Relaxed crystal structures

HgTeO4 (P2/c), relaxed in HSE06:
{"group": "P2/c", "cell": {"a": 5.443, "b": 6.586, "c": 5.131, "beta": 103.64}, "sites": [["Hg", "2e", 0, 0.1962, 0.25], ["Te", "2f", 0.5, 0.6318, 0.25], ["O", "4g", 0.2743, 0.1671, 0.5884], ["O", "4g", 0.3052, 0.4161, 0.0198]]}

HgTeO4 (C2/c), relaxed in HSE06:
{"group": "C2/c", "cell": {"a": 11.183, "b": 7.509, "c": 5.082, "beta": 99.57}, "sites": [["Hg", "4c", 0.25, 0.25, 0], ["Te", "4e", 0, 0.1163, 0.25], ["O", "8f", 0.106, 0.2939, 0.1762], ["O", "8f", 0.0948, 0.0723, 0.603]]}

PdSeO4 (C2/c), relaxed in HSE06:
{"group": "C2/c", "cell": {"a": 7.806, "b": 6.381, "c": 7.91, "beta": 98.08}, "sites": [["Pd", "4c", 0.25, 0.25, 0], ["Se", "4e", 0, 0.0631, 0.25], ["O", "8f", 0.0204, 0.2109, 0.0831], ["O", "8f", 0.1783, 0.0765, 0.7899]]}

BiMoO4 (Cmcm), relaxed in HSE06:
{"group": "Cmcm", "cell": {"a": 3.829, "b": 15.084, "c": 5.589}, "sites": [["Bi", "4c", 0, 0.3063, 0.25], ["Mo", "4c", 0, 0.0816, 0.25], ["O", "4a", 0, 0, 0], ["O", "4c", 0, 0.5865, 0.25], ["O", "8f", 0, 0.1864, 0.017]]}

BiMoO4 (Pna21), relaxed in HSE06:
{"group": "Pna2_1", "cell": {"a": 5.592, "b": 4.955, "c": 11.925}, "sites": [["Bi", "4a", 0.0068, 0.0365, 0], ["Mo", "4a", 0.1228, 0.4871, 0.2528], ["O", "4a", 0.0856, 0.2655, 0.7108], ["O", "4a", 0.0889, 0.7828, 0.8052], ["O", "4a", 0.1526, 0.6422, 0.4121], ["O", "4a", 0.1763, 0.328, 0.1056]]}
